Relaxed crystal structures

CsLaZnTe3 (Cmcm), relaxed in PBEsol:
{"group": "Cmcm", "cell": {"a": 4.499, "b": 16.708, "c": 12.005}, "sites": [["Cs", "4c", 0, 0.2551, 0.25], ["La", "4a", 0, 0, 0], ["Zn", "4c", 0, 0.5363, 0.25], ["Te", "4c", 0, 0.9391, 0.25], ["Te", "8f", 0, 0.3748, 0.5687]]}

CsCaAcTe3 (Cmcm), relaxed in r2SCAN:
{"group": "Cmcm", "cell": {"a": 5.04, "b": 16.96, "c": 13.027}, "sites": [["Cs", "4c", 0, 0.2582, 0.25], ["Ac", "4a", 0, 0, 0], ["Ca", "4c", 0, 0.5376, 0.25], ["Te", "4c", 0, 0.9377, 0.25], ["Te", "8f", 0, 0.3736, 0.5513]]}

CsAcMgTe3 (Cmcm), relaxed in r2SCAN:
{"group": "Cmcm", "cell": {"a": 4.799, "b": 16.934, "c": 12.798}, "sites": [["Cs", "4c", 0, 0.256, 0.25], ["Ac", "4a", 0, 0, 0], ["Mg", "4c", 0, 0.5382, 0.25], ["Te", "4c", 0, 0.9411, 0.25], ["Te", "8f", 0, 0.3735, 0.5677]]}

Cs2Te (Cmcm), relaxed in r2SCAN:
{"group": "Cmcm", "cell": {"a": 5.826, "b": 25.391, "c": 9.081}, "sites": [["Cs", "4a", 0, 0, 0], ["Cs", "4c", 0, 0.5787, 0.25], ["Cs", "8f", 0, 0.6904, 0.9675], ["Te", "4c", 0, 0.1761, 0.25], ["Te", "4c", 0, 0.4363, 0.25]]}

CsBaInTe3 (Cmcm), relaxed in r2SCAN:
{"group": "Cmcm", "cell": {"a": 4.799, "b": 17.072, "c": 13.52}, "sites": [["Cs", "4c", 0, 0.2583, 0.25], ["Ba", "4a", 0, 0, 0], ["In", "4c", 0, 0.5473, 0.25], ["Te", "4c", 0, 0.9437, 0.25], ["Te", "8f", 0, 0.3654, 0.5786]]}

Cs2Te (Cmcm), relaxed in r2SCAN:
{"group": "Cmcm", "cell": {"a": 5.91, "b": 21.535, "c": 11.455}, "sites": [["Te", "4a", 0, 0, 0], ["Te", "4c", 0, 0.2747, 0.25], ["Cs", "4c", 0, 0.1018, 0.25], ["Cs", "4c", 0, 0.4573, 0.25], ["Cs", "8f", 0, 0.1792, 0.9392]]}

Cs3AgTe2 (Cmcm), relaxed in PBE:
{"group": "Cmcm", "cell": {"a": 5.669, "b": 18.428, "c": 10.844}, "sites": [["Te", "4a", 0, 0, 0], ["Te", "4c", 0, 0.2265, 0.25], ["Ag", "4c", 0, 0.0753, 0.25], ["Cs", "4c", 0, 0.4443, 0.25], ["Cs", "8f", 0, 0.3365, 0.9501]]}

CsTlBaTe3 (Cmcm), relaxed in r2SCAN:
{"group": "Cmcm", "cell": {"a": 4.879, "b": 16.865, "c": 13.435}, "sites": [["Cs", "4c", 0, 0.2588, 0.25], ["Ba", "4a", 0, 0, 0], ["Tl", "4c", 0, 0.55, 0.25], ["Te", "4c", 0, 0.9414, 0.25], ["Te", "8f", 0, 0.3619, 0.5723]]}

CsAcMgPoTe2 (Cmcm), relaxed in r2SCAN:
{"group": "Cmcm", "cell": {"a": 4.83, "b": 17.189, "c": 12.929}, "sites": [["Cs", "4c", 0, 0.2486, 0.25], ["Ac", "4a", 0, 0, 0], ["Mg", "4c", 0, 0.5351, 0.25], ["Po", "4c", 0, 0.9333, 0.25], ["Te", "8f", 0, 0.3769, 0.57]]}

CsAcMgTe3 (Cmcm), relaxed in PBEsol:
{"group": "Cmcm", "cell": {"a": 4.737, "b": 16.569, "c": 12.567}, "sites": [["Cs", "4c", 0, 0.2542, 0.25], ["Ac", "4a", 0, 0, 0], ["Mg", "4c", 0, 0.5369, 0.25], ["Te", "4c", 0, 0.9373, 0.25], ["Te", "8f", 0, 0.3713, 0.5659]]}
